Relaxed structures from a DFT study of these cases:
- Ga on Ni's site in NiAl (Pm-3m)
- Ga on Al's site in NiAl (Pm-3m)

They can include metastable forms and reference structures, such as a clean host or a free molecule. Learned potentials proposed many of the starting structures, and made any amorphous part.

A periodic cell (Al108GaNi107), relaxed in r2SCAN:
216
Lattice="8.5921 8.5921 8.5921 -8.5921 8.5921 -8.5921 -8.5921 -8.5921 8.5921" pbc="T T T"
Al -7.1 7.1 -7.1
Ni -8.592 5.723 -5.723
Ni -5.703 5.703 -5.703
Ni -5.723 8.592 -5.723
Al -10.023 4.291 -4.291
Al -7.162 4.291 -4.291
Al -4.296 4.296 -4.296
Al -7.16 7.16 -4.29
Al -4.291 7.162 -4.291
Al -4.291 10.023 -4.291
Ni -11.456 2.863 -2.863
Ni -8.592 2.861 -2.861
Ni -5.728 2.863 -2.863
Ni -2.889 2.889 -2.889
Ni -8.592 5.729 -2.867
Ni -5.729 5.729 -2.864
Ni -2.863 5.728 -2.863
Ni -5.729 8.592 -2.867
Ni -2.861 8.592 -2.861
Ni -2.863 11.456 -2.863
Al -1.492 1.492 -1.492
Al -12.882 1.432 -1.432
Al -10.023 1.431 -1.431
Al -7.161 1.431 -1.431
Al -4.302 1.432 -1.432
Al -10.023 4.296 -1.431
Al -7.161 4.296 -1.431
Al -4.301 4.301 -1.431
Al -1.432 4.302 -1.432
Al -7.161 7.161 -1.431
Al -4.296 7.161 -1.431
Al -1.431 7.161 -1.431
Al -4.296 10.023 -1.431
Al -1.431 10.023 -1.431
Al -1.432 12.882 -1.432
Ni -14.344 0 0
Ni -11.454 0 0
Ni -8.592 0 0
Ni -5.73 0 0
Ni -2.84 0 0
Ga 0 0 0
Ni 0 2.84 0
Ni -11.459 2.863 0
Ni -8.592 2.864 0
Ni -5.725 2.863 0
Ni -2.869 2.869 0
Ni -8.592 5.728 0
Ni -5.731 5.731 0
Ni -2.863 5.725 0
Ni 0 5.73 0
Ni -5.728 8.592 0
Ni -2.864 8.592 0
Ni 0 8.592 0
Ni -2.863 11.459 0
Ni 0 11.454 0
Ni 0 14.344 0
Al -12.882 -1.432 1.432
Al -10.023 -1.431 1.431
Al -7.161 -1.431 1.431
Al -4.302 -1.432 1.432
Al -12.882 1.432 1.432
Al -10.023 1.431 1.431
Al -7.161 1.431 1.431
Al -4.302 1.432 1.432
Al -10.023 4.296 1.431
Al -7.161 4.296 1.431
Al -4.301 4.301 1.431
Al -1.432 4.302 1.432
Al 1.432 4.302 1.432
Al -7.161 7.161 1.431
Al -4.296 7.161 1.431
Al -1.431 7.161 1.431
Al 1.431 7.161 1.431
Al -4.296 10.023 1.431
Al -1.431 10.023 1.431
Al 1.431 10.023 1.431
Al -1.432 12.882 1.432
Al 1.432 12.882 1.432
Al -1.492 -1.492 1.492
Al -1.492 1.492 1.492
Al 1.492 1.492 1.492
Ni 0 0 2.84
Ni -11.456 -2.863 2.863
Ni -8.592 -2.861 2.861
Ni -5.728 -2.863 2.863
Ni -2.889 -2.889 2.889
Ni -11.459 0 2.863
Ni -8.592 0 2.864
Ni -5.725 0 2.863
Ni -2.869 0 2.869
Ni -11.456 2.863 2.863
Ni -8.592 2.861 2.861
Ni -5.728 2.863 2.863
Ni -2.889 2.889 2.889
Ni 0 2.869 2.869
Ni 2.889 2.889 2.889
Ni -8.592 5.729 2.867
Ni -5.729 5.729 2.864
Ni -2.863 5.728 2.863
Ni 0 5.725 2.863
Ni 2.863 5.728 2.863
Ni -5.729 8.592 2.867
Ni -2.861 8.592 2.861
Ni 0 8.592 2.864
Ni 2.861 8.592 2.861
Ni -2.863 11.456 2.863
Ni 0 11.459 2.863
Ni 2.863 11.456 2.863
Al -10.023 -4.291 4.291
Al -7.162 -4.291 4.291
Al -4.296 -4.296 4.296
Al -10.023 -1.431 4.296
Al -7.161 -1.431 4.296
Al -4.301 -1.431 4.301
Al -1.432 -1.432 4.302
Al -10.023 1.431 4.296
Al -7.161 1.431 4.296
Al -4.301 1.431 4.301
Al -1.432 1.432 4.302
Al 1.432 1.432 4.302
Al -10.023 4.291 4.291
Al -7.162 4.291 4.291
Al -4.296 4.296 4.296
Al -1.431 4.301 4.301
Al 1.431 4.301 4.301
Al 4.296 4.296 4.296
Al -7.16 7.16 4.29
Al -4.291 7.162 4.291
Al -1.431 7.161 4.296
Al 1.431 7.161 4.296
Al 4.291 7.162 4.291
Al -4.291 10.023 4.291
Al -1.431 10.023 4.296
Al 1.431 10.023 4.296
Al 4.291 10.023 4.291
Ni -8.592 -5.723 5.723
Ni -5.703 -5.703 5.703
Ni -8.592 -2.867 5.729
Ni -5.729 -2.864 5.729
Ni -2.863 -2.863 5.728
Ni -8.592 0 5.728
Ni -5.731 0 5.731
Ni -2.863 0 5.725
Ni 0 0 5.73
Ni -8.592 2.867 5.729
Ni -5.729 2.864 5.729
Ni -2.863 2.863 5.728
Ni 0 2.863 5.725
Ni 2.863 2.863 5.728
Ni -8.592 5.723 5.723
Ni -5.703 5.703 5.703
Ni -2.864 5.729 5.729
Ni 0 5.731 5.731
Ni 2.864 5.729 5.729
Ni 5.703 5.703 5.703
Ni -5.723 8.592 5.723
Ni -2.867 8.592 5.729
Ni 0 8.592 5.728
Ni 2.867 8.592 5.729
Ni 5.723 8.592 5.723
Al -7.1 -7.1 7.1
Al -7.1 7.1 7.1
Al 7.1 7.1 7.1
Al -7.16 -4.29 7.16
Al -4.291 -4.291 7.162
Al -7.161 -1.431 7.161
Al -4.296 -1.431 7.161
Al -1.431 -1.431 7.161
Al -7.161 1.431 7.161
Al -4.296 1.431 7.161
Al -1.431 1.431 7.161
Al 1.431 1.431 7.161
Al -7.16 4.29 7.16
Al -4.291 4.291 7.162
Al -1.431 4.296 7.161
Al 1.431 4.296 7.161
Al 4.291 4.291 7.162
Al -4.29 7.16 7.16
Al -1.431 7.161 7.161
Al 1.431 7.161 7.161
Al 4.29 7.16 7.16
Ni -5.723 -5.723 8.592
Ni -5.729 -2.867 8.592
Ni -2.861 -2.861 8.592
Ni -5.728 0 8.592
Ni -2.864 0 8.592
Ni 0 0 8.592
Ni -5.729 2.867 8.592
Ni -2.861 2.861 8.592
Ni 0 2.864 8.592
Ni 2.861 2.861 8.592
Ni -5.723 5.723 8.592
Ni -2.867 5.729 8.592
Ni 0 5.728 8.592
Ni 2.867 5.729 8.592
Ni 5.723 5.723 8.592
Al -4.291 -4.291 10.023
Al -4.296 -1.431 10.023
Al -1.431 -1.431 10.023
Al -4.296 1.431 10.023
Al -1.431 1.431 10.023
Al 1.431 1.431 10.023
Al -4.291 4.291 10.023
Al -1.431 4.296 10.023
Al 1.431 4.296 10.023
Al 4.291 4.291 10.023
Ni -2.863 -2.863 11.456
Ni -2.863 0 11.459
Ni 0 0 11.454
Ni -2.863 2.863 11.456
Ni 0 2.863 11.459
Ni 2.863 2.863 11.456
Al -1.432 -1.432 12.882
Al -1.432 1.432 12.882
Al 1.432 1.432 12.882
Ni 0 0 14.344

A periodic cell (Al107GaNi108), relaxed in r2SCAN:
216
Lattice="8.5921 8.5921 8.5921 -8.5921 8.5921 -8.5921 -8.5921 -8.5921 8.5921" pbc="T T T"
Ni -8.592 5.727 -5.728
Ni -5.728 5.727 -5.728
Ni -5.727 8.591 -5.727
Al -10.024 4.296 -4.296
Al -7.16 4.296 -4.296
Al -4.296 4.296 -4.296
Al -7.16 7.16 -4.296
Al -4.297 7.161 -4.297
Al -4.296 10.024 -4.296
Ni -11.456 2.864 -2.864
Ni -8.592 2.864 -2.864
Ni -5.728 2.864 -2.864
Ni -2.864 2.864 -2.864
Ni -8.592 5.728 -2.864
Ni -5.728 5.728 -2.864
Ni -2.864 5.728 -2.864
Ni -5.728 8.592 -2.863
Ni -2.864 8.592 -2.864
Ni -2.864 11.456 -2.864
Al -12.888 1.432 -1.432
Al -10.024 1.432 -1.432
Al -7.16 1.432 -1.432
Al -4.296 1.432 -1.432
Al -1.432 1.432 -1.432
Al -10.024 4.296 -1.432
Al -7.16 4.296 -1.432
Al -4.296 4.296 -1.432
Al -1.431 4.295 -1.431
Al -7.16 7.16 -1.432
Al -4.296 7.16 -1.432
Al -1.432 7.16 -1.432
Al -4.296 10.024 -1.432
Al -1.432 10.024 -1.432
Al -1.432 12.888 -1.432
Ni -11.455 0 0
Ni -8.592 0 0
Ni -5.728 0 0
Ni -2.865 0 0
Ni -11.455 2.864 0
Ni -8.592 2.864 0
Ni -5.728 2.864 0
Ni -2.865 2.864 0
Ni -0.001 2.865 -0.001
Ni -8.592 5.728 0
Ni -5.728 5.728 0
Ni -2.864 5.728 0
Ni 0 5.729 0
Ni -5.728 8.592 0
Ni -2.864 8.592 0
Ni 0 8.592 0
Ni -2.864 11.456 0
Ni 0 11.456 0
Ni 0 14.319 0
Al -12.888 -1.432 1.432
Al -10.024 -1.432 1.432
Al -7.16 -1.432 1.432
Al -4.296 -1.432 1.432
Al -1.432 -1.432 1.432
Al -12.879 1.432 1.432
Al -10.022 1.432 1.432
Al -7.16 1.432 1.432
Al -4.298 1.432 1.432
Al -1.441 1.432 1.432
Ga 1.432 1.432 1.432
Al -10.024 4.296 1.432
Al -7.16 4.296 1.432
Al -4.296 4.296 1.432
Al -1.432 4.296 1.432
Al 1.432 4.305 1.432
Al -7.16 7.16 1.432
Al -4.296 7.16 1.432
Al -1.432 7.16 1.432
Al 1.432 7.162 1.432
Al -4.296 10.024 1.432
Al -1.432 10.024 1.432
Al 1.432 10.024 1.432
Al -1.432 12.888 1.432
Al 1.432 12.886 1.432
Al 1.432 15.743 1.432
Ni -11.456 -2.864 2.864
Ni -8.592 -2.864 2.864
Ni -5.728 -2.864 2.864
Ni -2.864 -2.864 2.864
Ni -11.455 0 2.864
Ni -8.592 0 2.864
Ni -5.728 0 2.864
Ni -2.865 0 2.864
Ni -0.001 -0.001 2.865
Ni -11.455 2.864 2.864
Ni -8.592 2.864 2.864
Ni -5.728 2.864 2.864
Ni -2.865 2.864 2.864
Ni -0.001 2.865 2.865
Ni 2.865 2.865 2.865
Ni -8.592 5.728 2.864
Ni -5.728 5.728 2.864
Ni -2.864 5.728 2.864
Ni 0 5.729 2.864
Ni 2.864 5.729 2.864
Ni -5.728 8.592 2.864
Ni -2.864 8.592 2.864
Ni 0 8.592 2.864
Ni 2.864 8.592 2.864
Ni -2.864 11.456 2.864
Ni 0 11.456 2.864
Ni 2.864 11.456 2.864
Al -10.024 -4.296 4.296
Al -7.16 -4.296 4.296
Al -4.296 -4.296 4.296
Al -10.024 -1.432 4.296
Al -7.16 -1.432 4.296
Al -4.296 -1.432 4.296
Al -1.431 -1.431 4.295
Al -10.024 1.432 4.296
Al -7.16 1.432 4.296
Al -4.296 1.432 4.296
Al -1.432 1.432 4.296
Al 1.432 1.432 4.305
Al -10.024 4.296 4.296
Al -7.16 4.296 4.296
Al -4.296 4.296 4.296
Al -1.431 4.295 4.295
Al 1.432 4.296 4.296
Al 4.295 4.295 4.295
Al -7.16 7.16 4.296
Al -4.296 7.16 4.296
Al -1.432 7.16 4.296
Al 1.432 7.16 4.296
Al 4.296 7.16 4.296
Al -4.296 10.024 4.296
Al -1.432 10.024 4.296
Al 1.432 10.024 4.296
Al 4.296 10.024 4.296
Ni -8.592 -5.728 5.727
Ni -5.728 -5.728 5.727
Ni -8.592 -2.864 5.728
Ni -5.728 -2.864 5.728
Ni -2.864 -2.864 5.728
Ni -8.592 0 5.728
Ni -5.728 0 5.728
Ni -2.864 0 5.728
Ni 0 0 5.729
Ni -8.592 2.864 5.728
Ni -5.728 2.864 5.728
Ni -2.864 2.864 5.728
Ni 0 2.864 5.729
Ni 2.864 2.864 5.729
Ni -8.592 5.728 5.728
Ni -5.728 5.728 5.728
Ni -2.864 5.728 5.728
Ni 0 5.728 5.728
Ni 2.864 5.728 5.728
Ni 5.728 5.728 5.728
Ni -5.728 8.592 5.727
Ni -2.864 8.592 5.728
Ni 0 8.592 5.728
Ni 2.864 8.592 5.728
Ni 5.728 8.592 5.728
Al -7.16 -4.296 7.16
Al -4.297 -4.297 7.161
Al -7.16 -1.432 7.16
Al -4.296 -1.432 7.16
Al -1.432 -1.432 7.16
Al -7.16 1.432 7.16
Al -4.296 1.432 7.16
Al -1.432 1.432 7.16
Al 1.432 1.432 7.162
Al -7.16 4.296 7.16
Al -4.296 4.296 7.16
Al -1.432 4.296 7.16
Al 1.432 4.296 7.16
Al 4.296 4.296 7.16
Al -7.16 7.16 7.16
Al -4.297 7.161 7.161
Al -1.432 7.16 7.16
Al 1.432 7.16 7.16
Al 4.296 7.16 7.16
Al 7.161 7.161 7.161
Ni -5.727 -5.727 8.591
Ni -5.728 -2.863 8.592
Ni -2.864 -2.864 8.592
Ni -5.728 0 8.592
Ni -2.864 0 8.592
Ni 0 0 8.592
Ni -5.728 2.864 8.592
Ni -2.864 2.864 8.592
Ni 0 2.864 8.592
Ni 2.864 2.864 8.592
Ni -5.728 5.727 8.592
Ni -2.864 5.728 8.592
Ni 0 5.728 8.592
Ni 2.864 5.728 8.592
Ni 5.728 5.728 8.592
Ni -5.727 8.591 8.591
Ni 8.591 8.591 8.591
Al -4.296 -4.296 10.024
Al -4.296 -1.432 10.024
Al -1.432 -1.432 10.024
Al -4.296 1.432 10.024
Al -1.432 1.432 10.024
Al 1.432 1.432 10.024
Al -4.296 4.296 10.024
Al -1.432 4.296 10.024
Al 1.432 4.296 10.024
Al 4.296 4.296 10.024
Ni -2.864 -2.864 11.456
Ni -2.864 0 11.456
Ni 0 0 11.456
Ni -2.864 2.864 11.456
Ni 0 2.864 11.456
Ni 2.864 2.864 11.456
Al -1.432 -1.432 12.888
Al -1.432 1.432 12.888
Al 1.432 1.432 12.886
Ni 0 0 14.319
Al 1.432 1.432 15.743
